Relaxed point defects in MoSe2 (P63/mmc)

Each is one defect in a periodic cell, named by the atoms that it adds and removes. Nearby atoms may have rearranged, and its site needn't be the most stable one. Unless it was free, the lattice is the bulk crystal's, which may come from another functional.

One Se vacancy (Mo18Se35, charge -2), relaxed in r2SCAN+rVV10:
53
Lattice="9.9276 0 0 4.9638 8.5976 0 0 0 13.2232" pbc="T T T"
Se 4.968 4.771 1.61
Se 8.348 4.769 1.593
Se 11.517 4.766 1.606
Se 6.586 7.706 1.633
Se 9.935 7.671 1.638
Se 13.306 7.709 1.649
Se 3.196 1.926 1.655
Se 6.74 1.942 1.657
Mo 6.644 0 3.275
Mo 4.966 2.867 3.263
Mo 8.422 2.94 3.317
Mo 11.407 2.898 3.291
Mo 3.306 5.726 3.264
Mo 6.638 5.727 3.263
Mo 9.924 5.752 3.296
Mo 8.253 8.582 3.287
Mo 5.008 8.585 3.392
Se 3.266 1.948 4.896
Se 6.667 1.944 4.902
Se 4.967 4.763 4.902
Se 11.591 4.772 4.938
Se 13.237 7.623 4.95
Se 9.941 7.68 4.944
Se 9.926 1.89 5.013
Se 8.271 4.787 4.955
Se 6.645 7.605 4.968
Se 1.648 0.942 8.273
Se 4.951 0.945 8.271
Se 8.257 0.943 8.271
Se 3.297 3.81 8.267
Se 6.603 3.808 8.272
Se 9.915 3.817 8.272
Se 4.953 6.677 8.269
Se 8.265 6.673 8.274
Se 11.568 6.678 8.28
Mo 4.946 2.855 9.931
Mo 8.268 2.856 9.929
Mo 11.571 2.859 9.927
Mo 3.303 5.722 9.931
Mo 6.611 5.727 9.931
Mo 9.916 5.724 9.941
Mo 8.266 8.584 9.937
Mo 11.572 8.596 9.939
Mo 14.88 8.594 9.927
Se 1.637 0.945 11.594
Se 4.951 0.949 11.601
Se 8.268 0.948 11.598
Se 3.294 3.808 11.589
Se 6.606 3.806 11.587
Se 9.915 3.804 11.596
Se 4.952 6.681 11.587
Se 8.258 6.674 11.598
Se 11.576 6.678 11.594

One Se vacancy (Mo18Se35, charge -1, atomic moments summing to 0.9 μB), loosely relaxed in r2SCAN+rVV10:
53
Lattice="9.9276 0 0 4.9638 8.5976 0 0 0 13.2232" pbc="T T T"
Se 3.229 1.93 1.64
Se 6.724 1.943 1.644
Se 8.338 4.749 1.61
Se 11.534 4.745 1.622
Se 4.974 4.788 1.606
Se 6.593 7.714 1.631
Se 9.939 7.665 1.64
Se 13.293 7.712 1.64
Mo 3.296 0.015 3.281
Mo 6.642 0.02 3.274
Mo 4.971 2.88 3.26
Mo 8.377 2.909 3.332
Mo 11.469 2.862 3.303
Mo 6.636 5.739 3.263
Mo 9.929 5.732 3.29
Mo 13.238 5.736 3.261
Mo 0.031 0.008 3.367
Se 6.648 1.942 4.92
Se 3.29 1.951 4.912
Se 4.972 4.781 4.902
Se 11.598 4.766 4.932
Se 13.235 7.635 4.95
Se 9.94 7.67 4.928
Se 9.931 1.901 5.005
Se 8.27 4.787 4.953
Se 6.642 7.627 4.962
Se 1.643 0.94 8.274
Se 4.95 0.942 8.278
Se 8.255 0.94 8.276
Se 3.296 3.809 8.273
Se 6.602 3.808 8.274
Se 9.913 3.812 8.275
Se 4.948 6.673 8.272
Se 8.262 6.676 8.28
Se 11.564 6.677 8.281
Mo 4.951 2.856 9.933
Mo 8.262 2.855 9.93
Mo 11.57 2.855 9.929
Mo 6.607 5.722 9.931
Mo 9.916 5.72 9.941
Mo 13.225 5.722 9.933
Mo 8.261 8.59 9.939
Mo 11.572 8.59 9.941
Mo 14.879 8.588 9.929
Se 1.633 0.945 11.592
Se 4.949 0.946 11.597
Se 8.267 0.946 11.596
Se 3.292 3.807 11.588
Se 6.606 3.808 11.587
Se 9.913 3.799 11.593
Se 4.95 6.675 11.586
Se 8.257 6.673 11.593
Se 11.57 6.674 11.595

One Mo vacancy (Mo17Se36, charge -4), relaxed in r2SCAN+rVV10:
53
Lattice="9.9276 0 0 4.9638 8.5976 0 0 0 13.2232" pbc="T T T"
Se 8.301 4.806 1.614
Se 11.565 4.78 1.618
Se 13.215 7.629 1.636
Se 9.905 7.653 1.65
Se 3.307 1.92 1.66
Se 6.661 1.913 1.664
Se 9.917 1.924 1.7
Se 4.98 4.832 1.68
Se 6.584 7.642 1.719
Mo 3.315 0.016 3.311
Mo 4.983 2.886 3.304
Mo 11.584 2.915 3.305
Mo 8.31 2.963 3.302
Mo 6.72 5.713 3.319
Mo 9.924 5.725 3.304
Mo 13.169 5.702 3.295
Mo 11.55 8.582 3.291
Se 3.308 1.927 4.95
Se 6.666 1.905 4.934
Se 9.929 1.927 4.928
Se 4.972 4.827 4.938
Se 13.284 7.658 4.857
Se 8.312 4.796 5.002
Se 11.571 4.782 4.985
Se 6.631 7.624 4.958
Se 9.92 7.653 4.955
Se 1.642 0.947 8.249
Se 9.916 3.805 8.246
Se 4.946 6.681 8.249
Se 8.257 6.68 8.24
Se 11.573 6.68 8.234
Se 4.955 0.948 8.259
Se 8.261 0.942 8.252
Se 3.295 3.815 8.262
Se 6.614 3.814 8.255
Mo 4.961 2.866 9.917
Mo 8.27 2.859 9.917
Mo 11.563 2.862 9.92
Mo 6.616 5.731 9.915
Mo 9.917 5.724 9.916
Mo 13.213 5.733 9.917
Mo 8.262 8.577 9.913
Mo 11.575 8.573 9.917
Mo 14.884 8.591 9.917
Se 1.645 0.94 11.585
Se 4.953 0.944 11.57
Se 8.262 0.938 11.586
Se 3.299 3.814 11.577
Se 6.613 3.816 11.578
Se 9.915 3.805 11.59
Se 4.952 6.677 11.582
Se 8.258 6.68 11.589
Se 11.574 6.679 11.599

One Mo vacancy (Mo17Se36, charge -2, atomic moments summing to 1.5 μB), relaxed in r2SCAN+rVV10:
53
Lattice="9.9276 0 0 4.9638 8.5976 0 0 0 13.2232" pbc="T T T"
Se 4.971 4.758 1.643
Se 8.302 4.82 1.63
Se 11.622 4.861 1.632
Se 9.996 7.664 1.636
Se 3.215 1.872 1.695
Se 6.622 1.93 1.652
Se 9.907 2.008 1.66
Se 6.637 7.605 1.679
Se 13.441 7.758 1.75
Mo 6.663 0.037 3.304
Mo 4.936 2.849 3.304
Mo 8.245 2.95 3.303
Mo 11.49 2.977 3.303
Mo 3.366 5.742 3.304
Mo 6.638 5.667 3.304
Mo 9.975 5.779 3.303
Mo 8.296 8.488 3.304
Se 3.215 1.871 4.912
Se 9.91 2 4.942
Se 6.641 7.6 4.931
Se 13.441 7.753 4.86
Se 6.622 1.931 4.955
Se 4.971 4.758 4.965
Se 8.303 4.817 4.977
Se 11.623 4.858 4.975
Se 9.998 7.662 4.972
Se 1.623 0.932 8.254
Se 4.935 0.936 8.257
Se 8.246 0.933 8.254
Se 3.282 3.797 8.259
Se 6.598 3.801 8.261
Se 9.904 3.798 8.252
Se 4.935 6.665 8.254
Se 8.248 6.671 8.253
Se 11.559 6.668 8.254
Mo 4.942 2.848 9.916
Mo 8.259 2.845 9.917
Mo 11.553 2.845 9.916
Mo 6.598 5.72 9.915
Mo 9.904 5.712 9.916
Mo 13.213 5.713 9.917
Mo 8.246 8.577 9.916
Mo 11.559 8.58 9.915
Mo 14.864 8.575 9.916
Se 1.624 0.929 11.578
Se 4.936 0.935 11.574
Se 8.246 0.93 11.579
Se 3.282 3.796 11.574
Se 6.597 3.803 11.571
Se 9.906 3.798 11.58
Se 4.936 6.663 11.578
Se 8.248 6.669 11.58
Se 11.559 6.668 11.578

One Mo vacancy (Mo17Se36, charge -3, atomic moments summing to 2.6 μB), relaxed in r2SCAN+rVV10:
53
Lattice="9.9276 0 0 4.9638 8.5976 0 0 0 13.2232" pbc="T T T"
Se 6.661 1.936 1.65
Se 8.3 4.833 1.638
Se 11.601 4.818 1.633
Se 9.921 7.659 1.631
Se 13.238 7.659 1.564
Se 3.286 1.904 1.691
Se 9.937 1.955 1.659
Se 4.995 4.811 1.669
Se 6.559 7.685 1.745
Mo 4.982 2.88 3.304
Mo 8.323 2.945 3.29
Mo 11.564 2.941 3.313
Mo 6.681 5.751 3.32
Mo 9.957 5.768 3.304
Mo 13.234 5.755 3.29
Mo 8.31 8.563 3.341
Mo 11.593 8.581 3.257
Se 13.404 7.728 4.813
Se 3.303 1.923 4.948
Se 6.679 1.907 4.917
Se 4.984 4.81 4.948
Se 9.942 1.952 4.951
Se 8.316 4.81 4.976
Se 11.611 4.832 4.969
Se 6.681 7.639 5.021
Se 10.002 7.661 4.97
Se 8.24 6.666 8.247
Se 11.556 6.665 8.25
Se 1.621 0.931 8.256
Se 4.934 0.931 8.262
Se 8.242 0.927 8.255
Se 3.276 3.8 8.265
Se 6.592 3.797 8.258
Se 9.899 3.792 8.251
Se 4.925 6.665 8.252
Mo 4.938 2.846 9.919
Mo 8.253 2.843 9.917
Mo 11.546 2.845 9.922
Mo 6.593 5.716 9.914
Mo 9.899 5.708 9.917
Mo 13.201 5.717 9.923
Mo 8.243 8.568 9.917
Mo 11.556 8.566 9.921
Mo 14.862 8.574 9.92
Se 1.623 0.925 11.584
Se 4.934 0.929 11.576
Se 8.244 0.926 11.585
Se 3.279 3.796 11.578
Se 6.594 3.8 11.573
Se 9.896 3.791 11.589
Se 4.936 6.662 11.585
Se 8.238 6.663 11.584
Se 11.553 6.664 11.592

One Mo vacancy (Mo17Se36, charge -5, atomic moments summing to 0.9 μB), loosely relaxed in r2SCAN+rVV10:
53
Lattice="9.9276 0 0 4.9638 8.5976 0 0 0 13.2232" pbc="T T T"
Se 8.302 4.805 1.629
Se 11.585 4.813 1.616
Se 9.937 7.646 1.614
Se 3.278 1.901 1.686
Se 6.637 1.927 1.653
Se 9.938 1.959 1.651
Se 4.976 4.831 1.682
Se 6.622 7.661 1.706
Se 13.263 7.677 1.661
Mo 4.966 2.883 3.305
Mo 8.28 2.935 3.297
Mo 11.554 2.959 3.3
Mo 6.704 5.722 3.317
Mo 13.181 5.744 3.305
Mo 9.949 5.752 3.305
Mo 8.339 8.548 3.32
Mo 11.555 8.585 3.283
Se 3.28 1.91 4.931
Se 6.646 1.914 4.934
Se 9.936 1.932 4.936
Se 4.971 4.823 4.944
Se 13.319 7.692 4.866
Se 8.313 4.788 4.984
Se 11.584 4.808 4.991
Se 6.683 7.633 4.985
Se 9.973 7.647 4.992
Se 9.911 3.807 8.24
Se 4.939 6.67 8.246
Se 8.252 6.669 8.238
Se 11.564 6.671 8.233
Se 1.631 0.937 8.256
Se 4.943 0.937 8.267
Se 8.251 0.938 8.252
Se 3.281 3.808 8.266
Se 6.612 3.81 8.255
Mo 4.968 2.872 9.916
Mo 8.275 2.861 9.916
Mo 11.536 2.859 9.918
Mo 6.611 5.726 9.913
Mo 9.913 5.72 9.917
Mo 13.201 5.735 9.917
Mo 8.246 8.551 9.916
Mo 11.573 8.553 9.917
Mo 14.866 8.571 9.916
Se 1.632 0.933 11.578
Se 4.944 0.933 11.565
Se 8.253 0.935 11.581
Se 3.286 3.805 11.568
Se 6.611 3.813 11.575
Se 9.908 3.805 11.594
Se 4.945 6.667 11.584
Se 8.252 6.669 11.594
Se 11.564 6.671 11.601

One Mo vacancy (Mo17Se36, charge -1, atomic moments summing to 2.4 μB), relaxed in r2SCAN+rVV10:
53
Lattice="9.9276 0 0 4.9638 8.5976 0 0 0 13.2232" pbc="T T T"
Se 6.63 1.934 1.65
Se 4.975 4.777 1.645
Se 8.311 4.81 1.626
Se 11.61 4.832 1.644
Se 3.247 1.892 1.684
Se 9.911 1.966 1.671
Se 6.633 7.607 1.66
Se 9.972 7.668 1.655
Se 13.394 7.733 1.709
Mo 6.67 0.04 3.299
Mo 4.95 2.862 3.303
Mo 8.273 2.937 3.306
Mo 11.515 2.931 3.312
Mo 6.663 5.703 3.293
Mo 3.349 5.756 3.3
Mo 9.964 5.767 3.304
Mo 8.272 8.54 3.312
Se 3.256 1.896 4.937
Se 6.622 7.614 4.931
Se 13.416 7.74 4.88
Se 6.631 1.931 4.955
Se 9.905 1.989 4.96
Se 4.979 4.782 4.952
Se 8.302 4.818 4.978
Se 11.616 4.842 4.965
Se 9.986 7.666 4.953
Se 1.625 0.932 8.256
Se 4.936 0.934 8.26
Se 8.246 0.932 8.257
Se 3.282 3.798 8.26
Se 6.596 3.799 8.261
Se 9.903 3.798 8.256
Se 4.935 6.664 8.257
Se 8.248 6.669 8.256
Se 11.558 6.667 8.257
Mo 4.942 2.847 9.916
Mo 8.255 2.845 9.916
Mo 11.555 2.845 9.916
Mo 6.597 5.717 9.915
Mo 9.905 5.712 9.916
Mo 13.213 5.713 9.917
Mo 8.247 8.577 9.917
Mo 11.559 8.578 9.917
Mo 14.866 8.576 9.917
Se 1.625 0.93 11.576
Se 4.936 0.933 11.573
Se 8.246 0.931 11.576
Se 3.282 3.796 11.573
Se 6.595 3.801 11.571
Se 9.904 3.797 11.577
Se 4.937 6.663 11.575
Se 8.247 6.666 11.575
Se 11.558 6.666 11.576

One interstitial Se atom (Mo18Se37, charge -2), loosely relaxed in r2SCAN+rVV10:
55
Lattice="9.9276 0 0 4.9638 8.5976 0 0 0 13.2232" pbc="T T T"
Se 6.646 1.919 1.85
Se 8.293 4.789 1.848
Se 11.603 4.791 1.843
Se 9.948 7.654 1.842
Se 3.334 1.927 1.851
Se 9.952 1.941 1.925
Se 4.987 4.8 1.853
Se 6.649 7.648 1.926
Se 13.243 7.646 1.941
Mo 3.343 0.01 3.535
Mo 6.616 0.011 3.542
Mo 1.679 2.892 3.54
Mo 4.989 2.883 3.511
Mo 8.296 2.892 3.539
Mo 3.32 5.725 3.543
Mo 6.652 5.735 3.542
Mo 9.949 5.741 3.504
Mo 0.022 0.014 3.593
Se 3.346 1.933 5.161
Se 6.635 1.935 5.162
Se 9.953 1.95 5.202
Se 4.991 4.781 5.168
Se 8.304 4.792 5.173
Se 11.595 4.792 5.176
Se 6.666 7.648 5.199
Se 9.945 7.645 5.175
Se 13.234 7.643 5.199
Se 8.229 0.947 8.017
Se 1.662 0.954 8.021
Se 4.947 0.951 8.042
Se 3.298 3.805 8.047
Se 6.589 3.804 8.043
Se 4.94 6.646 8.017
Se 9.907 3.813 8.05
Se 8.261 6.661 8.056
Se 11.551 6.661 8.058
Mo 14.875 8.582 9.626
Mo 4.946 2.853 9.715
Mo 8.241 2.864 9.671
Mo 11.574 2.868 9.682
Mo 6.599 5.703 9.677
Mo 9.908 5.712 9.707
Mo 13.218 5.706 9.685
Mo 8.279 8.584 9.677
Mo 11.55 8.586 9.68
Se 1.65 0.945 11.283
Se 8.241 0.951 11.284
Se 4.947 6.658 11.297
Se 4.945 0.941 11.376
Se 3.293 3.804 11.378
Se 6.602 3.808 11.368
Se 9.905 3.795 11.366
Se 8.25 6.674 11.367
Se 11.56 6.671 11.368
Se 9.899 0.009 13.221

One interstitial Mo atom (Mo19Se36, charge +2), relaxed in r2SCAN+rVV10:
55
Lattice="9.9276 0 0 4.9638 8.5976 0 0 0 13.2232" pbc="T T T"
Se 3.319 1.918 1.584
Se 6.616 1.917 1.584
Se 9.931 1.94 1.601
Se 4.968 4.773 1.586
Se 8.272 4.776 1.592
Se 11.588 4.775 1.599
Se 6.647 7.631 1.604
Se 13.207 7.627 1.605
Se 9.929 7.652 1.602
Mo 3.314 0.021 3.248
Mo 1.674 2.859 3.247
Mo 4.964 2.865 3.237
Mo 8.252 2.864 3.246
Mo 3.319 5.713 3.249
Mo 6.609 5.711 3.247
Mo 9.923 5.728 3.246
Mo 14.886 8.594 3.25
Mo 6.61 0.019 3.25
Se 3.318 1.917 4.916
Se 6.616 1.915 4.915
Se 9.929 1.912 4.896
Se 4.966 4.771 4.914
Se 8.276 4.775 4.911
Se 11.581 4.774 4.908
Se 6.621 7.642 4.897
Se 9.927 7.643 4.909
Se 13.237 7.641 4.902
Se 1.657 0.955 8.316
Se 4.966 0.953 8.31
Se 8.273 0.954 8.322
Se 3.313 3.822 8.31
Se 6.617 3.821 8.307
Se 9.927 3.824 8.304
Se 4.965 6.685 8.323
Se 8.277 6.681 8.304
Se 11.576 6.68 8.302
Mo 0.007 0.003 9.969
Mo 4.971 2.868 9.972
Mo 8.285 2.885 9.972
Mo 11.575 2.883 9.969
Mo 6.642 5.733 9.973
Mo 9.93 5.732 9.981
Mo 13.219 5.738 9.972
Mo 8.284 8.577 9.968
Mo 11.579 8.576 9.97
Se 4.964 0.944 11.617
Se 1.686 0.969 11.613
Se 8.247 0.965 11.614
Se 3.306 3.821 11.619
Se 6.622 3.82 11.626
Se 9.925 3.823 11.633
Se 4.963 6.656 11.617
Se 8.278 6.678 11.635
Se 11.575 6.679 11.635
Mo 4.966 8.596 13.22

One interstitial Mo atom (Mo19Se36, charge +3, atomic moments summing to 0.9 μB), relaxed in r2SCAN+rVV10:
55
Lattice="9.9276 0 0 4.9638 8.5976 0 0 0 13.2232" pbc="T T T"
Se 3.32 1.918 1.584
Se 6.608 1.919 1.582
Se 9.932 1.952 1.598
Se 4.965 4.765 1.583
Se 8.274 4.776 1.588
Se 11.583 4.77 1.605
Se 6.661 7.627 1.6
Se 13.183 7.615 1.603
Se 9.923 7.651 1.611
Mo 4.96 2.863 3.24
Mo 8.246 2.863 3.241
Mo 3.317 5.71 3.249
Mo 6.607 5.707 3.241
Mo 14.882 8.59 3.228
Mo 3.31 0.028 3.254
Mo 6.607 0.02 3.253
Mo 1.679 2.852 3.251
Mo 9.92 5.724 3.251
Se 3.317 1.917 4.923
Se 6.616 1.916 4.918
Se 9.924 1.901 4.888
Se 4.966 4.773 4.915
Se 8.269 4.772 4.911
Se 11.583 4.772 4.911
Se 6.611 7.642 4.889
Se 9.925 7.646 4.911
Se 13.239 7.642 4.897
Se 1.655 0.954 8.321
Se 4.969 0.95 8.307
Se 8.283 0.954 8.329
Se 3.31 3.825 8.307
Se 6.624 3.824 8.308
Se 9.927 3.823 8.303
Se 4.969 6.695 8.33
Se 8.278 6.681 8.301
Se 11.576 6.679 8.295
Mo 0.012 0.006 9.99
Mo 4.974 2.872 9.967
Mo 8.286 2.889 9.978
Mo 11.577 2.886 9.97
Mo 6.648 5.733 9.977
Mo 9.933 5.733 9.979
Mo 13.215 5.744 9.967
Mo 8.286 8.576 9.965
Mo 11.584 8.568 9.965
Se 4.97 0.945 11.607
Se 1.711 0.981 11.616
Se 8.233 0.969 11.619
Se 3.31 3.826 11.614
Se 6.619 3.82 11.63
Se 9.929 3.831 11.636
Se 4.962 6.644 11.621
Se 8.286 6.677 11.636
Se 11.574 6.678 11.634
Mo 0.001 -0.001 13.221

One interstitial Mo atom (Mo19Se36, charge +1, atomic moments summing to 0.9 μB), relaxed in r2SCAN+rVV10:
55
Lattice="9.9276 0 0 4.9638 8.5976 0 0 0 13.2232" pbc="T T T"
Se 3.318 1.915 1.592
Se 6.617 1.916 1.591
Se 9.933 1.953 1.587
Se 4.968 4.773 1.594
Se 8.271 4.774 1.606
Se 11.589 4.772 1.61
Se 6.663 7.623 1.589
Se 13.186 7.614 1.586
Se 9.928 7.654 1.61
Mo 4.964 2.864 3.246
Mo 14.887 8.592 3.23
Mo 3.311 0.024 3.26
Mo 6.611 0.023 3.261
Mo 1.677 2.851 3.257
Mo 8.251 2.856 3.256
Mo 3.323 5.71 3.261
Mo 6.605 5.711 3.258
Mo 9.923 5.729 3.252
Se 3.32 1.917 4.928
Se 6.614 1.915 4.925
Se 9.928 1.896 4.894
Se 4.965 4.769 4.924
Se 8.278 4.774 4.916
Se 11.58 4.772 4.914
Se 6.608 7.647 4.896
Se 9.927 7.643 4.916
Se 13.249 7.647 4.898
Se 1.645 0.949 8.321
Se 8.286 0.949 8.323
Se 4.966 0.953 8.302
Se 3.314 3.824 8.305
Se 6.616 3.822 8.302
Se 9.928 3.827 8.295
Se 4.965 6.7 8.325
Se 8.28 6.681 8.293
Se 11.574 6.679 8.29
Mo 0.006 0.004 9.988
Mo 4.97 2.867 9.966
Mo 8.289 2.885 9.96
Mo 11.571 2.886 9.958
Mo 6.643 5.74 9.962
Mo 9.93 5.733 9.973
Mo 13.217 5.745 9.961
Mo 8.282 8.573 9.958
Mo 11.582 8.572 9.958
Se 4.965 0.942 11.608
Se 1.708 0.983 11.633
Se 8.23 0.973 11.63
Se 3.305 3.824 11.609
Se 6.623 3.822 11.612
Se 9.925 3.823 11.625
Se 4.96 6.643 11.631
Se 8.276 6.68 11.627
Se 11.575 6.681 11.627
Mo 0.001 -0.001 13.221

Se in place of one Mo atom (Mo17Se37, charge +2), relaxed in r2SCAN+rVV10:
54
Lattice="9.9276 0 0 4.9638 8.5976 0 0 0 13.2232" pbc="T T T"
Se 3.331 1.93 1.608
Se 9.85 2.076 1.583
Se 5.002 4.796 1.613
Se 8.328 4.832 1.564
Se 11.558 4.76 1.572
Se 6.74 7.536 1.578
Se 13.205 7.595 1.643
Se 9.956 7.663 1.587
Se 6.648 1.91 1.652
Mo 13.183 5.708 3.193
Mo 3.368 0.012 3.282
Se 0.661 0.401 3.309
Mo 4.981 2.883 3.275
Mo 11.609 2.925 3.278
Mo 8.255 3.005 3.281
Mo 6.716 5.668 3.28
Mo 9.947 5.761 3.273
Mo 11.522 8.578 3.324
Se 13.197 7.667 4.837
Se 6.645 1.94 4.935
Se 4.959 4.82 4.892
Se 11.614 4.828 4.949
Se 3.33 1.945 4.951
Se 9.885 2.122 5.005
Se 8.34 4.828 4.994
Se 6.738 7.508 5.004
Se 9.906 7.653 4.978
Se 1.611 0.918 8.283
Se 4.923 0.919 8.288
Se 8.229 0.914 8.285
Se 3.268 3.785 8.286
Se 6.575 3.783 8.285
Se 9.886 3.784 8.295
Se 4.918 6.651 8.285
Se 8.234 6.653 8.294
Se 11.545 6.656 8.281
Mo 4.925 2.833 9.94
Mo 8.233 2.832 9.94
Mo 11.55 2.828 9.941
Mo 6.579 5.699 9.94
Mo 9.894 5.702 9.943
Mo 13.196 5.704 9.94
Mo 8.234 8.572 9.94
Mo 11.548 8.559 9.941
Mo 14.85 8.563 9.94
Se 1.612 0.917 11.595
Se 4.922 0.919 11.59
Se 8.23 0.915 11.592
Se 3.268 3.784 11.59
Se 6.574 3.784 11.59
Se 9.889 3.782 11.583
Se 4.916 6.651 11.591
Se 8.229 6.651 11.583
Se 11.551 6.652 11.598

Se in place of one Mo atom (Mo17Se37, charge -2), loosely relaxed in r2SCAN+rVV10:
54
Lattice="9.9276 0 0 4.9638 8.5976 0 0 0 13.2232" pbc="T T T"
Se 9.922 1.979 1.632
Se 11.574 4.793 1.623
Se 6.797 7.63 1.566
Se 9.959 7.641 1.568
Se 13.112 7.635 1.571
Se 3.294 1.927 1.664
Se 6.617 1.948 1.652
Se 4.977 4.81 1.652
Se 8.3 4.781 1.653
Mo 6.514 0.021 3.299
Mo 4.956 2.894 3.299
Mo 8.274 2.898 3.296
Mo 11.566 2.925 3.296
Mo 13.178 5.722 3.302
Mo 6.69 5.756 3.302
Mo 9.947 5.771 3.3
Se 4.998 7.9 3.316
Mo 8.412 8.579 3.303
Se 3.294 1.928 4.936
Se 6.619 1.947 4.943
Se 8.302 4.774 4.948
Se 9.921 1.961 4.95
Se 4.977 4.806 4.952
Se 11.573 4.787 4.977
Se 6.803 7.624 5.044
Se 9.964 7.639 5.034
Se 13.105 7.63 5.035
Se 9.917 3.805 8.247
Se 1.64 0.945 8.255
Se 4.952 0.943 8.255
Se 8.261 0.946 8.256
Se 3.296 3.81 8.256
Se 6.608 3.81 8.254
Se 4.95 6.677 8.251
Se 8.264 6.672 8.257
Se 11.571 6.675 8.26
Mo 4.956 2.857 9.913
Mo 8.269 2.86 9.915
Mo 11.566 2.858 9.915
Mo 6.605 5.722 9.912
Mo 9.921 5.715 9.915
Mo 13.23 5.725 9.914
Mo 8.264 8.589 9.914
Mo 11.571 8.587 9.916
Mo 14.883 8.586 9.913
Se 1.64 0.943 11.575
Se 4.952 0.944 11.573
Se 8.263 0.943 11.575
Se 3.299 3.808 11.571
Se 6.607 3.81 11.573
Se 9.916 3.803 11.582
Se 4.953 6.675 11.576
Se 8.261 6.672 11.566
Se 11.571 6.671 11.574

Se in place of one Mo atom (Mo17Se37, charge +1, atomic moments summing to 0.8 μB), relaxed in r2SCAN+rVV10:
54
Lattice="9.9276 0 0 4.9638 8.5976 0 0 0 13.2232" pbc="T T T"
Se 3.323 1.931 1.623
Se 9.86 2.089 1.588
Se 4.993 4.793 1.631
Se 8.328 4.829 1.578
Se 11.571 4.781 1.586
Se 6.738 7.528 1.587
Se 9.948 7.658 1.588
Se 6.645 1.921 1.653
Se 13.206 7.612 1.673
Mo 13.198 5.702 3.241
Se 0.675 0.408 3.312
Mo 4.978 2.88 3.284
Mo 11.596 2.939 3.289
Mo 8.256 2.997 3.29
Mo 6.708 5.668 3.289
Mo 9.948 5.762 3.283
Mo 8.339 8.594 3.287
Mo 11.524 8.589 3.303
Se 13.218 7.659 4.827
Se 6.642 1.933 4.935
Se 4.969 4.808 4.915
Se 3.325 1.936 4.952
Se 9.879 2.118 5.01
Se 8.335 4.828 4.998
Se 11.603 4.819 4.966
Se 6.745 7.513 5.008
Se 9.926 7.654 4.984
Se 1.61 0.918 8.273
Se 4.921 0.92 8.276
Se 8.228 0.915 8.274
Se 3.266 3.785 8.276
Se 6.575 3.784 8.274
Se 9.885 3.784 8.283
Se 4.917 6.651 8.273
Se 8.232 6.653 8.281
Se 11.544 6.655 8.271
Mo 4.924 2.833 9.93
Mo 8.233 2.83 9.931
Mo 11.546 2.829 9.931
Mo 6.577 5.699 9.93
Mo 9.893 5.702 9.932
Mo 13.195 5.701 9.931
Mo 8.232 8.569 9.931
Mo 11.544 8.562 9.931
Mo 14.85 8.563 9.931
Se 1.61 0.918 11.588
Se 4.921 0.919 11.584
Se 8.229 0.915 11.587
Se 3.268 3.783 11.585
Se 6.575 3.784 11.584
Se 9.887 3.783 11.579
Se 4.917 6.65 11.585
Se 8.229 6.651 11.578
Se 11.546 6.652 11.59

Se in place of one Mo atom (Mo17Se37, charge -1, atomic moments summing to 0.8 μB), relaxed in r2SCAN+rVV10:
54
Lattice="9.9276 0 0 4.9638 8.5976 0 0 0 13.2232" pbc="T T T"
Se 9.927 1.986 1.649
Se 8.297 4.793 1.646
Se 11.583 4.8 1.615
Se 6.788 7.625 1.562
Se 9.953 7.643 1.598
Se 13.117 7.632 1.571
Se 3.298 1.931 1.659
Se 6.628 1.946 1.655
Se 4.977 4.805 1.65
Mo 6.539 0.019 3.3
Mo 4.958 2.892 3.3
Mo 8.295 2.913 3.296
Mo 11.566 2.936 3.295
Mo 13.184 5.724 3.302
Mo 6.684 5.753 3.302
Mo 9.954 5.753 3.299
Se 4.999 7.88 3.314
Mo 8.377 8.594 3.302
Se 3.296 1.932 4.94
Se 6.63 1.946 4.942
Se 9.927 1.973 4.933
Se 4.977 4.801 4.954
Se 8.3 4.786 4.953
Se 11.581 4.793 4.984
Se 9.956 7.641 5.003
Se 13.109 7.625 5.04
Se 6.797 7.618 5.051
Se 1.637 0.944 8.255
Se 4.95 0.943 8.256
Se 8.259 0.944 8.257
Se 3.295 3.807 8.258
Se 6.606 3.809 8.257
Se 9.913 3.803 8.252
Se 4.949 6.675 8.256
Se 8.261 6.671 8.259
Se 11.569 6.674 8.261
Mo 4.954 2.855 9.914
Mo 8.266 2.856 9.915
Mo 11.567 2.856 9.915
Mo 6.606 5.722 9.914
Mo 9.918 5.715 9.914
Mo 13.227 5.722 9.915
Mo 8.261 8.588 9.913
Mo 11.57 8.587 9.915
Mo 14.88 8.587 9.914
Se 1.639 0.942 11.573
Se 4.949 0.942 11.571
Se 8.259 0.941 11.574
Se 3.296 3.806 11.57
Se 6.605 3.808 11.571
Se 9.914 3.804 11.577
Se 4.95 6.674 11.573
Se 8.261 6.673 11.565
Se 11.569 6.671 11.571

Mo in place of one Se atom (Mo19Se35, charge +2), loosely relaxed in r2SCAN+rVV10:
54
Lattice="9.9276 0 0 4.9638 8.5976 0 0 0 13.2232" pbc="T T T"
Mo 9.196 1.472 1.342
Se 6.633 1.884 1.442
Se 3.225 1.903 1.502
Se 11.515 4.72 1.503
Se 4.952 4.786 1.497
Se 9.893 7.637 1.518
Se 13.2 7.67 1.451
Se 8.274 4.734 1.555
Se 6.558 7.705 1.558
Mo 11.394 2.765 3.109
Mo 4.94 2.877 3.149
Mo 3.285 0.006 3.175
Mo 6.576 5.724 3.193
Mo 9.906 5.725 3.174
Mo 13.22 5.715 3.152
Mo 11.548 8.592 3.162
Mo 8.227 2.877 3.268
Mo 14.861 8.564 3.283
Se 3.226 1.945 4.775
Se 11.555 4.701 4.776
Se 4.92 4.761 4.827
Se 9.908 7.644 4.831
Se 6.549 1.893 4.855
Se 9.872 1.893 4.919
Se 8.263 4.829 4.894
Se 6.653 7.625 4.899
Se 13.163 7.602 4.862
Se 3.355 3.844 8.339
Se 6.669 3.841 8.343
Se 5.011 6.713 8.343
Se 1.709 0.973 8.353
Se 5.024 0.963 8.37
Se 8.318 0.976 8.383
Se 9.972 3.853 8.352
Se 8.329 6.715 8.361
Se 11.622 6.729 8.371
Mo 0.064 0.022 10.016
Mo 3.362 0.029 10.028
Mo 1.703 2.892 10.002
Mo 5.016 2.892 10.002
Mo 8.329 2.904 10.017
Mo 3.361 5.758 10.003
Mo 6.668 5.756 10.001
Mo 9.981 5.756 10.028
Mo 6.677 0.031 10.055
Se 3.358 3.843 11.647
Se 1.692 0.994 11.668
Se 5.005 0.991 11.67
Se 8.387 1.013 11.71
Se 9.985 3.826 11.672
Se 6.658 3.85 11.653
Se 5.013 6.695 11.653
Se 8.309 6.701 11.667
Se 11.639 6.696 11.67
